Relaxed structures from a DFT study of these cases:
- H2O adsorbed on a full inhibitor layer of bis(dimethylamino)dimethylsilane (bound by SiMe2(NMe2)2 + H* → SiC4H12N* + C2H7N; 3.1 per nm²) on amorphous Ta2O5 with 4.7 OH per nm²
- the reaction C4H12NOSi* + H2O → C4H13NOSi + OH* at a full inhibitor layer of bis(dimethylamino)dimethylsilane (bound by SiMe2(NMe2)2 + H* → SiC4H12N* + C2H7N; 3.1 per nm²) on amorphous Ta2O5 with 4.7 OH per nm²
- the reaction C4H12NSi* + H2O → C4H13NOSi + H* at a full inhibitor layer of bis(dimethylamino)dimethylsilane (bound by SiMe2(NMe2)2 + H* → SiC4H12N* + C2H7N; 3.1 per nm²) on amorphous Ta2O5 with 4.7 OH per nm²

They can include metastable forms and reference structures, such as a clean host or a free molecule. Learned potentials proposed many of the starting structures, and made any amorphous part.

A slab (C16H58N4O67Si4Ta24), relaxed in r2SCAN+rVV10 with the first 49 atoms held:
173
Lattice="11.1278 0 0 -0.443 11.4116 0 0 0 32.5" pbc="T T F"
H 3.724 9.519 6
H 2.882 7.387 6.176
O 2.842 9.295 6.318
O 2.924 6.495 6.567
H 0.595 9.244 6.573
H 1.854 0.684 7.546
O 0.745 9.534 7.479
H 6.773 5.905 7.679
O 9.882 7.999 7.74
O 7.698 6.181 7.752
O 4.599 10.291 7.785
O 2.536 0.328 8.125
O 4.84 5.154 8.054
Ta 2.679 9.712 8.248
Ta 3.183 6.081 8.387
O 7.596 0.341 8.471
O 9.711 10.951 8.577
H 5.228 4.593 8.747
O 1.61 5.16 8.701
O 10.525 2.332 8.774
O 10.202 5.142 8.752
Ta 9.133 6.652 8.841
O 3.209 7.957 8.753
Ta 5.841 0.005 9.033
O 1.934 2.64 8.963
Ta 10.502 9.309 9.037
O 4.866 1.625 9.154
Ta 9.224 1.087 9.33
Ta 0.371 3.85 9.551
O 7.918 2.576 9.663
O 1.227 9.525 9.707
Ta 3.028 1.444 9.814
O 8.508 8.423 9.819
O 3.427 10.754 9.916
O -0.254 7.551 10.129
O 3.652 5.793 10.381
O 8.093 5.995 10.474
O 5.946 4.169 10.618
O 5.814 10.594 10.649
Ta 7.89 4.029 10.814
O 9.86 3.814 10.904
O 9.649 0.663 11.041
O 5.704 8.032 10.97
O 10.435 9.963 11.014
O 1.763 1.004 11.234
O 3.557 2.826 11.165
O 1.224 3.877 11.188
Ta 7.494 7.897 11.373
O 2.809 8.551 11.393
Ta 4.331 4.614 11.546
Ta 0.817 8.46 11.541
Ta 4.382 9.504 11.619
Ta 0.227 0.012 12.213
O 1.316 6.764 12.425
O 7.747 9.396 12.452
O 3.785 11.208 12.523
O -0.051 2.036 12.556
O 8.007 3.539 12.591
Ta 1.937 2.722 12.718
O 1.024 10.009 12.695
O 5.385 5.547 12.845
O 10.324 8.087 12.799
O 2.932 4.618 12.95
Ta 10.05 3.615 12.981
O 9.985 5.457 12.957
O 7.736 6.823 12.989
O 4.769 8.946 13.353
O 9.717 11.091 13.685
O 1.614 0.867 13.754
O 3.509 2.324 13.773
O 0.797 3.93 13.83
Ta 1.767 5.892 13.995
Ta 3.469 0.359 14.086
Ta 9.659 6.99 14.115
Ta 8.193 10.164 14.177
O 6.73 11.312 14.162
Ta 6.515 5.928 14.296
O 2.943 7.181 14.579
O 9.413 3.186 14.735
O 8.623 8.446 14.928
O 0.166 6.53 14.978
O 2.92 10.091 15.035
O 8.328 5.65 15.14
O 6.265 4.229 15.162
O 5.613 7.15 15.256
Ta 4.157 8.629 15.258
O 4.855 0.824 15.405
H 3.123 3.935 15.362
H -0.016 9.87 15.554
O 2.668 4.734 15.672
H 11.009 1.473 15.779
Ta 7.967 3.681 15.844
O 5.573 9.732 15.931
Ta 6.496 0.203 16.033
O 7.379 1.95 16.171
O 8.18 10.853 16.161
H 3.205 5.134 16.488
C -0.277 9.782 16.613
C 10.75 1.302 16.826
H 10.559 8.752 16.809
O 3.661 8.138 17.046
Si 9.563 11.033 17.081
H 10.109 2.118 17.158
H 9.926 6.645 17.214
H 0.644 9.992 17.165
H 0.547 1.357 17.412
H 3.419 1.503 17.395
H 5.563 4.496 17.46
H 5.744 6.263 17.461
H 0.95 6.677 17.535
O 8.338 4.138 17.612
H 6.32 9.021 17.622
H 8.317 7.145 17.763
O 6.105 0.18 17.92
N 3.798 5.544 17.885
C 5.262 5.42 17.955
H 2.566 11.302 17.973
C 9.269 6.717 18.082
H 0.139 4.148 18.162
C 3.363 0.878 18.288
Si 3.24 7.18 18.289
H 3.584 3.519 18.388
C 1.402 7.126 18.422
O 6.876 8.753 18.369
H 7.565 9.441 18.407
H 1.034 8.15 18.489
H 2.115 4.48 18.579
H 8.365 1.175 18.709
C 3.194 4.488 18.705
Si 9.086 5.039 18.813
H 9.719 7.41 18.793
N 9.098 10.829 18.75
H 2.619 1.317 18.956
H 6.105 2.973 19.021
H 5.609 5.376 18.993
Si 5.048 0.69 19.07
C 10.688 4.137 19.089
H 10.435 9.265 19.181
H 1.056 6.589 19.306
C 8.98 0.595 19.4
H 10.53 3.091 19.352
H 5.106 7.861 19.736
C 9.968 10.115 19.672
H 9.776 1.247 19.792
C 5.752 2.268 19.774
H 3.429 4.605 19.772
H 0.153 4.597 19.881
H 7.351 7.003 19.908
C 4.032 7.719 19.865
H -0.36 10.76 20.071
H 8.351 0.304 20.244
H 3.622 8.685 20.164
N 8.212 5.112 20.279
H 6.379 10.157 20.259
N 4.445 10.944 20.349
H 6.613 2.006 20.394
H 5.036 2.784 20.419
H 9.39 9.739 20.525
C 7.462 6.276 20.712
H 3.856 6.995 20.666
H 2.893 0.039 20.796
H 8.844 3.225 20.962
H 6.456 5.989 21.048
C 5.64 10.446 21.005
C 8.348 4.124 21.328
C 3.363 11.133 21.3
H 7.956 6.771 21.562
H 5.396 9.547 21.583
H 7.365 3.826 21.711
H 6.079 11.176 21.707
H 3.147 10.189 21.815
H 4.044 0.466 22.079
H 8.93 4.514 22.176

A slab (C16H58N4O67Si4Ta24), relaxed in r2SCAN+rVV10 with the first 49 atoms held:
173
Lattice="11.1278 0 0 -0.443 11.4116 0 0 0 32.5" pbc="T T F"
H 3.724 9.519 6
H 2.882 7.387 6.176
O 2.842 9.295 6.318
O 2.924 6.495 6.567
H 0.595 9.244 6.573
H 1.854 0.684 7.546
O 0.745 9.534 7.479
H 6.773 5.905 7.679
O 9.882 7.999 7.74
O 7.698 6.181 7.752
O 4.599 10.291 7.785
O 2.536 0.328 8.125
O 4.84 5.154 8.054
Ta 2.679 9.712 8.248
Ta 3.183 6.081 8.387
O 7.596 0.341 8.471
O 9.711 10.951 8.577
H 5.228 4.593 8.747
O 1.61 5.16 8.701
O 10.525 2.332 8.774
O 10.202 5.142 8.752
Ta 9.133 6.652 8.841
O 3.209 7.957 8.753
Ta 5.841 0.005 9.033
O 1.934 2.64 8.963
Ta 10.502 9.309 9.037
O 4.866 1.625 9.154
Ta 9.224 1.087 9.33
Ta 0.371 3.85 9.551
O 7.918 2.576 9.663
O 1.227 9.525 9.707
Ta 3.028 1.444 9.814
O 8.508 8.423 9.819
O 3.427 10.754 9.916
O -0.254 7.551 10.129
O 3.652 5.793 10.381
O 8.093 5.995 10.474
O 5.946 4.169 10.618
O 5.814 10.594 10.649
Ta 7.89 4.029 10.814
O 9.86 3.814 10.904
O 9.649 0.663 11.041
O 5.704 8.032 10.97
O 10.435 9.963 11.014
O 1.763 1.004 11.234
O 3.557 2.826 11.165
O 1.224 3.877 11.188
Ta 7.494 7.897 11.373
O 2.809 8.551 11.393
Ta 4.329 4.612 11.546
Ta 0.817 8.46 11.542
Ta 4.381 9.504 11.614
Ta 0.231 0.013 12.21
O 1.315 6.767 12.431
O 7.748 9.394 12.457
O 3.785 11.21 12.512
O -0.054 2.036 12.56
O 8.004 3.541 12.591
Ta 1.934 2.725 12.723
O 1.027 10.01 12.693
O 5.389 5.542 12.842
O 10.322 8.087 12.798
Ta 10.045 3.614 12.985
O 2.933 4.622 12.958
O 9.986 5.456 12.96
O 7.736 6.824 12.99
O 4.77 8.947 13.346
O 9.731 11.085 13.689
O 1.617 0.868 13.751
O 3.505 2.328 13.777
O 0.794 3.931 13.832
Ta 1.77 5.898 14.002
Ta 3.477 0.361 14.077
Ta 9.662 6.99 14.117
Ta 8.206 10.163 14.177
O 6.767 11.34 14.153
Ta 6.52 5.922 14.291
O 2.949 7.183 14.583
O 9.399 3.188 14.738
O 8.638 8.448 14.937
O 0.166 6.538 14.985
O 2.934 10.1 15.038
O 8.327 5.653 15.143
O 6.267 4.219 15.157
O 5.615 7.143 15.25
Ta 4.176 8.636 15.257
O 4.895 0.827 15.357
H 3.091 3.943 15.403
H 0.005 9.915 15.559
O 2.631 4.743 15.703
H 10.971 1.528 15.77
Ta 7.958 3.68 15.856
O 5.599 9.735 15.89
Ta 6.514 0.194 16.018
O 7.386 1.951 16.222
O 8.191 10.858 16.168
H 3.139 5.14 16.542
C -0.252 9.828 16.619
C 10.733 1.345 16.819
H 10.596 8.795 16.818
O 3.668 8.159 17.046
Si 9.574 11.065 17.083
H 3.512 1.83 17.192
H 10.085 2.148 17.17
H 0.67 10.046 17.168
H 9.751 6.809 17.27
H 0.539 1.412 17.387
H 5.455 4.476 17.445
H 5.672 6.238 17.404
H 2.978 0.191 17.55
O 8.294 4.193 17.618
H 0.9 6.823 17.566
H 8.133 7.216 17.849
O 6.023 0.157 17.896
C 5.195 5.415 17.936
N 3.732 5.573 17.924
C 3.338 1.121 18.004
H 0.097 4.325 18.13
C 9.106 6.821 18.15
Si 3.222 7.23 18.301
C 1.382 7.238 18.455
H 1.058 8.275 18.546
H 6.114 9.496 18.524
H 2.548 1.521 18.643
H 3.52 3.589 18.561
H 8.32 1.164 18.685
H 2.06 4.565 18.724
H 7.617 9.627 18.73
C 3.142 4.575 18.824
Si 9.01 5.107 18.827
N 9.125 10.871 18.754
Si 4.913 0.777 18.943
H 9.532 7.513 18.876
H 6.167 2.948 18.983
H 5.585 5.381 18.959
O 6.853 9.065 18.971
C 10.65 4.262 19.058
H 10.518 9.364 19.21
H 10.527 3.202 19.285
H 1.027 6.701 19.335
C 8.922 0.595 19.395
C 5.723 2.268 19.712
C 9.966 10.16 19.703
H 9.664 1.271 19.848
H 5.119 7.598 19.843
H 1.99 10.948 19.828
H 0.102 4.712 19.865
H 3.405 4.762 19.875
C 4.045 7.78 19.859
H 3.921 8.86 19.951
H 7.299 7.013 20.065
H 8.258 0.25 20.194
H 10.69 10.831 20.192
N 4.053 11.08 20.208
H 5.032 2.837 20.34
N 8.154 5.097 20.305
H 6.533 1.922 20.358
H 9.35 9.708 20.491
H 3.615 7.294 20.738
C 2.683 10.952 20.669
C 7.397 6.225 20.811
H 8.804 3.177 20.871
H 6.023 10.814 20.879
H 6.387 5.913 21.115
H 2.554 10.003 21.203
C 8.309 4.051 21.295
C 5.009 10.849 21.279
H 2.824 0.344 21.361
H 7.333 3.726 21.672
H 7.881 6.658 21.699
H 4.823 9.876 21.745
H 5.4 0.205 22.067
H 8.9 4.396 22.156

A slab (C16H56N4O66Si4Ta24), relaxed in r2SCAN+rVV10 with the first 49 atoms held:
170
Lattice="11.1278 0 0 -0.443 11.4116 0 0 0 32.5" pbc="T T F"
H 3.724 9.519 6
H 2.882 7.387 6.176
O 2.842 9.295 6.318
O 2.924 6.495 6.567
H 0.595 9.244 6.573
H 1.854 0.684 7.546
O 0.745 9.534 7.479
H 6.773 5.905 7.679
O 9.882 7.999 7.74
O 7.698 6.181 7.752
O 4.599 10.291 7.785
O 2.536 0.328 8.125
O 4.84 5.154 8.054
Ta 2.679 9.712 8.248
Ta 3.183 6.081 8.387
O 7.596 0.341 8.471
O 9.711 10.951 8.577
H 5.228 4.593 8.747
O 1.61 5.16 8.701
O 10.525 2.332 8.774
O 10.202 5.142 8.752
Ta 9.133 6.652 8.841
O 3.209 7.957 8.753
Ta 5.841 0.005 9.033
O 1.934 2.64 8.963
Ta 10.502 9.309 9.037
O 4.866 1.625 9.154
Ta 9.224 1.087 9.33
Ta 0.371 3.85 9.551
O 7.918 2.576 9.663
O 1.227 9.525 9.707
Ta 3.028 1.444 9.814
O 8.508 8.423 9.819
O 3.427 10.754 9.916
O -0.254 7.551 10.129
O 3.652 5.793 10.381
O 8.093 5.995 10.474
O 5.946 4.169 10.618
O 5.814 10.594 10.649
Ta 7.89 4.029 10.814
O 9.86 3.814 10.904
O 9.649 0.663 11.041
O 5.704 8.032 10.97
O 10.435 9.963 11.014
O 1.763 1.004 11.234
O 3.557 2.826 11.165
O 1.224 3.877 11.188
Ta 7.494 7.897 11.373
O 2.809 8.551 11.393
Ta 4.332 4.613 11.547
Ta 0.814 8.463 11.538
Ta 4.383 9.506 11.609
Ta 0.23 0.01 12.218
O 1.289 6.749 12.396
O 7.757 9.386 12.463
O 3.799 11.214 12.506
O -0.048 2.031 12.561
O 8.004 3.538 12.588
Ta 1.944 2.716 12.724
O 1.022 10.006 12.695
O 5.39 5.541 12.843
O 10.316 8.089 12.801
Ta 10.049 3.609 12.978
O 2.938 4.611 12.969
O 9.993 5.451 12.963
O 7.736 6.819 12.988
O 4.788 8.957 13.343
O 1.633 0.868 13.749
O 9.727 11.094 13.696
O 3.524 2.325 13.77
O 0.798 3.922 13.832
Ta 1.751 5.892 13.966
Ta 3.501 0.367 14.077
Ta 9.662 6.985 14.117
Ta 8.214 10.148 14.193
O 6.738 11.265 14.193
Ta 6.521 5.924 14.294
O 2.982 7.146 14.476
O 9.39 3.177 14.722
O 0.172 6.553 14.979
O 8.633 8.431 14.95
O 2.908 10.085 14.998
O 8.325 5.643 15.142
O 6.258 4.218 15.159
Ta 4.136 8.621 15.218
O 5.617 7.145 15.258
O 4.897 0.79 15.386
H 3.055 4.002 15.526
H 0.016 9.869 15.63
H 10.89 1.467 15.655
Ta 7.944 3.647 15.84
O 2.538 4.778 15.786
O 5.518 9.701 15.973
Ta 6.507 0.135 16.08
O 7.373 1.923 16.192
O 8.182 10.821 16.196
H 2.96 5.177 16.631
C 10.733 1.321 16.723
C -0.257 9.799 16.687
O 3.473 8.085 16.935
H 10.586 8.769 16.893
H 10.13 2.148 17.097
Si 9.576 11.064 17.115
H 0.579 1.388 17.218
H 5.533 6.027 17.221
H 0.658 10.019 17.246
H 3.595 2.038 17.269
H 9.918 6.72 17.261
H 3.043 0.388 17.508
H 5.164 4.311 17.457
O 8.303 4.147 17.608
H 8.268 7.131 17.696
O 6.023 0.202 17.944
C 5.081 5.307 17.901
C 3.395 1.283 18.033
H 0.204 4.286 18.125
N 3.666 5.636 18.118
C 9.211 6.747 18.095
H 0.945 6.974 18.419
Si 3.372 7.361 18.377
H 8.552 1.368 18.725
H 2.586 1.64 18.673
Si 9.078 5.038 18.787
H 5.644 5.302 18.842
H 9.588 7.453 18.833
N 9.239 11.004 18.797
H 3.278 3.723 18.89
Si 4.948 0.884 18.991
H 6.325 2.96 18.965
C 10.717 4.197 19.025
C 1.648 7.529 19.045
H 5.659 7.965 18.975
H 1.356 8.579 19.011
H 10.609 3.13 19.235
C 3.131 4.767 19.167
H 10.382 9.31 19.241
H 2.068 4.936 19.297
C 8.881 0.608 19.437
C 4.689 8.082 19.464
H 4.529 9.157 19.578
H 2.075 10.869 19.6
C 5.829 2.352 19.723
C 9.701 10.005 19.727
H 7.977 0.174 19.884
H 0.12 4.651 19.864
H 7.339 6.925 19.972
H 3.638 4.928 20.131
H 1.545 7.184 20.076
H 9.446 1.104 20.241
H 8.87 9.425 20.16
H 5.157 2.992 20.298
N 8.268 5.071 20.294
N 4.021 11.27 20.294
H 6.607 2.006 20.405
H 4.74 7.619 20.453
C 2.668 10.804 20.511
H 10.242 10.472 20.564
C 7.434 6.163 20.742
H 2.667 9.755 20.834
H 9.04 3.231 20.958
H 6.423 5.816 20.999
C 8.468 4.08 21.331
H 2.152 11.384 21.293
H 5.885 11.353 21.264
C 4.854 11.058 21.46
H 7.854 6.639 21.64
H 7.509 3.699 21.7
H 4.868 9.997 21.741
H 9.008 4.506 22.189
H 4.94 0.217 22.33

A slab (C12H45N3O66Si3Ta24), relaxed in r2SCAN+rVV10 with the first 49 atoms held:
153
Lattice="11.1278 0 0 -0.443 11.4116 0 0 0 32.5" pbc="T T F"
H 3.724 9.519 6
H 2.882 7.387 6.176
O 2.842 9.295 6.318
O 2.924 6.495 6.567
H 0.595 9.244 6.573
H 1.854 0.684 7.546
O 0.745 9.534 7.479
H 6.773 5.905 7.679
O 9.882 7.999 7.74
O 7.698 6.181 7.752
O 4.599 10.291 7.785
O 2.536 0.328 8.125
O 4.84 5.154 8.054
Ta 2.679 9.712 8.248
Ta 3.183 6.081 8.387
O 7.596 0.341 8.471
O 9.711 10.951 8.577
H 5.228 4.593 8.747
O 1.61 5.16 8.701
O 10.525 2.332 8.774
O 10.202 5.142 8.752
Ta 9.133 6.652 8.841
O 3.209 7.957 8.753
Ta 5.841 0.005 9.033
O 1.934 2.64 8.963
Ta 10.502 9.309 9.037
O 4.866 1.625 9.154
Ta 9.224 1.087 9.33
Ta 0.371 3.85 9.551
O 7.918 2.576 9.663
O 1.227 9.525 9.707
Ta 3.028 1.444 9.814
O 8.508 8.423 9.819
O 3.427 10.754 9.916
O -0.254 7.551 10.129
O 3.652 5.793 10.381
O 8.093 5.995 10.474
O 5.946 4.169 10.618
O 5.814 10.594 10.649
Ta 7.89 4.029 10.814
O 9.86 3.814 10.904
O 9.649 0.663 11.041
O 5.704 8.032 10.97
O 10.435 9.963 11.014
O 1.763 1.004 11.234
O 3.557 2.826 11.165
O 1.224 3.877 11.188
Ta 7.494 7.897 11.373
O 2.809 8.551 11.393
Ta 0.812 8.496 11.529
Ta 4.334 4.613 11.55
Ta 4.382 9.523 11.61
Ta 0.267 0.03 12.22
O 7.664 9.5 12.343
O 1.176 6.789 12.398
O 3.835 11.259 12.431
O -0.061 2.044 12.573
O 8.007 3.527 12.591
Ta 1.954 2.718 12.74
O 1.022 9.998 12.699
O 10.107 8.183 12.848
O 2.92 4.649 12.95
O 5.398 5.52 12.861
Ta 10.037 3.596 13.007
O 9.976 5.455 12.977
O 7.675 6.913 13.048
O 4.8 9.025 13.355
O 1.691 0.915 13.715
O 3.561 2.38 13.746
O 9.858 11.101 13.75
O 0.799 3.934 13.862
Ta 1.751 5.914 13.926
Ta 8.446 9.925 14.005
Ta 3.642 0.43 14.051
Ta 9.659 6.936 14.171
Ta 6.473 5.952 14.345
O 2.998 7.158 14.358
O 9.366 3.171 14.755
O 7.232 10.979 14.799
O 2.856 10.136 14.928
O 0.178 6.58 14.983
O 8.301 5.689 15.144
O 5.106 0.704 15.183
O 6.221 4.253 15.233
O 8.798 8.477 15.152
Ta 4.048 8.676 15.209
O 5.581 7.203 15.277
Ta 7.88 3.581 15.868
O 2.439 5.007 15.859
H 2.28 4.07 16.024
O 5.296 9.717 16.164
O 7.331 1.888 16.288
Ta 6.498 0.047 16.46
H 4.092 2.857 16.679
H 2.664 5.424 16.738
H -0.071 5.043 16.805
O 3.231 8.053 16.82
H 2.851 1.629 16.908
C 3.449 2.385 17.428
H 5.067 6.3 17.371
H 9.049 7.211 17.412
H 8.014 9.948 17.359
O 7.504 10.747 17.512
H -0.107 3.497 17.646
O 8.248 4.2 17.585
H 2.759 3.121 17.849
C -0.161 4.581 17.791
H 4.852 4.645 17.947
O 5.445 0.502 17.969
H 0.525 7.262 18
C 4.719 5.696 18.209
H 0.7 4.89 18.381
C 8.817 6.826 18.407
Si 2.907 7.697 18.365
H 0.813 8.946 18.403
H 1.921 0.368 18.462
Si 9.333 5.046 18.542
N 3.304 5.982 18.487
H 7.734 6.919 18.53
C 1.09 7.921 18.661
Si 4.476 1.568 18.761
H 6.347 3.155 18.982
H 5.355 5.904 19.083
H 9.307 7.465 19.143
H 5.035 8.574 19.251
H 3.777 9.789 19.347
C 2.101 0.309 19.535
C 3.978 8.723 19.486
H 2.937 4.241 19.64
C 5.666 2.665 19.682
C 2.892 5.331 19.731
H 0.775 7.739 19.691
H 1.588 10.664 19.825
N 3.393 0.861 19.89
H 10.601 2.946 19.906
H 1.285 0.84 20.047
H 1.868 5.603 19.991
N 9.273 4.551 20.178
H 6.288 2.043 20.331
H 5.188 3.43 20.295
H 3.823 8.48 20.541
C 9.846 3.291 20.613
H 3.543 5.613 20.572
H 9.088 2.501 20.707
H 7.891 6.016 20.775
C 8.299 5.066 21.12
C 3.695 0.654 21.291
H 7.462 4.369 21.268
H 3.295 10.997 21.54
H 4.653 1.099 21.555
H 10.329 3.408 21.591
H 2.924 1.11 21.927
H 8.766 5.237 22.098

A slab (C12H45N3O66Si3Ta24), relaxed in r2SCAN+rVV10 with the first 49 atoms held:
153
Lattice="11.1278 0 0 -0.443 11.4116 0 0 0 32.5" pbc="T T F"
H 3.724 9.519 6
H 2.882 7.387 6.176
O 2.842 9.295 6.318
O 2.924 6.495 6.567
H 0.595 9.244 6.573
H 1.854 0.684 7.546
O 0.745 9.534 7.479
H 6.773 5.905 7.679
O 9.882 7.999 7.74
O 7.698 6.181 7.752
O 4.599 10.292 7.785
O 2.536 0.328 8.125
O 4.84 5.154 8.054
Ta 2.679 9.712 8.248
Ta 3.183 6.081 8.387
O 7.596 0.341 8.471
O 9.711 10.951 8.577
H 5.228 4.592 8.747
O 1.61 5.16 8.701
O 10.525 2.332 8.774
O 10.202 5.142 8.752
Ta 9.133 6.652 8.841
O 3.209 7.957 8.753
Ta 5.841 0.005 9.033
O 1.934 2.64 8.963
Ta 10.502 9.309 9.037
O 4.866 1.625 9.154
Ta 9.224 1.087 9.33
Ta 0.372 3.85 9.551
O 7.918 2.576 9.663
O 1.227 9.526 9.707
Ta 3.028 1.444 9.814
O 8.508 8.423 9.819
O 3.427 10.754 9.916
O -0.254 7.551 10.129
O 3.652 5.792 10.381
O 8.093 5.994 10.474
O 5.946 4.169 10.618
O 5.814 10.594 10.649
Ta 7.89 4.029 10.814
O 9.86 3.814 10.904
O 9.649 0.663 11.041
O 5.704 8.032 10.97
O 10.435 9.963 11.014
O 1.763 1.004 11.234
O 3.557 2.826 11.165
O 1.224 3.877 11.188
Ta 7.494 7.897 11.373
O 2.809 8.551 11.393
Ta 0.811 8.495 11.53
Ta 4.334 4.613 11.551
Ta 4.382 9.523 11.61
Ta 0.266 0.03 12.22
O 7.665 9.499 12.344
O 1.18 6.792 12.404
O 3.836 11.255 12.435
O -0.06 2.044 12.573
O 8.007 3.528 12.591
Ta 1.955 2.718 12.74
O 1.022 9.998 12.698
O 10.112 8.179 12.844
O 5.397 5.526 12.858
Ta 10.037 3.595 13.008
O 2.92 4.648 12.951
O 9.979 5.455 12.978
O 7.677 6.912 13.046
O 4.801 9.019 13.355
O 1.689 0.914 13.718
O 3.563 2.376 13.739
O 9.855 11.101 13.749
O 0.799 3.932 13.864
Ta 1.751 5.911 13.932
Ta 8.438 9.933 14.007
Ta 3.638 0.427 14.053
Ta 9.658 6.939 14.169
Ta 6.474 5.952 14.343
O 3.004 7.145 14.371
O 9.366 3.17 14.756
O 7.222 10.992 14.789
O 2.857 10.13 14.926
O 0.175 6.584 14.983
O 8.3 5.687 15.142
O 8.791 8.48 15.147
O 5.097 0.705 15.191
O 6.219 4.248 15.222
Ta 4.052 8.673 15.21
O 5.586 7.202 15.279
Ta 7.876 3.581 15.864
O 2.409 4.999 15.872
H 2.178 4.078 16.044
O 5.301 9.718 16.161
O 7.331 1.887 16.29
Ta 6.495 0.05 16.46
H 4.042 2.833 16.681
H -0.099 5.037 16.834
H 2.634 5.413 16.753
O 3.239 8.058 16.825
H 2.829 1.58 16.925
H 5.031 6.278 17.343
C 3.415 2.351 17.437
H 9.03 7.217 17.419
H 7.972 9.913 17.376
O 7.505 10.742 17.504
O 8.23 4.207 17.581
H -0.124 3.504 17.701
C 10.94 4.589 17.827
H 2.713 3.076 17.857
H 4.81 4.627 17.926
H 0.514 7.302 17.926
O 5.445 0.503 17.973
C 4.687 5.68 18.186
H 0.667 4.917 18.416
C 8.79 6.836 18.414
Si 2.89 7.693 18.361
H 0.81 8.965 18.406
H 1.896 0.375 18.527
N 3.277 5.975 18.476
H 7.707 6.934 18.532
Si 9.295 5.053 18.557
C 1.069 7.927 18.628
Si 4.468 1.561 18.766
H 6.308 3.196 18.965
H 5.332 5.886 19.053
H 9.278 7.475 19.151
H 5.011 8.533 19.294
H 3.775 9.771 19.36
C 3.952 8.702 19.505
C 2.107 0.303 19.594
H 2.9 4.238 19.634
H 0.728 7.708 19.641
C 5.652 2.681 19.67
C 2.874 5.328 19.726
N 3.409 0.85 19.915
H 10.46 2.894 19.915
H 1.599 10.656 19.875
H 1.859 5.617 20.004
H 1.309 0.832 20.135
N 9.199 4.553 20.189
H 6.301 2.067 20.301
H 5.165 3.426 20.301
C 9.704 3.26 20.611
H 3.543 5.601 20.555
H 3.77 8.463 20.557
H 8.908 2.504 20.672
H 7.876 6.07 20.789
C 8.234 5.097 21.125
H 7.364 4.437 21.25
C 3.748 0.64 21.308
H 4.718 1.073 21.545
H 10.17 3.336 21.601
H 3.342 10.982 21.556
H 3 1.105 21.965
H 8.694 5.231 22.112
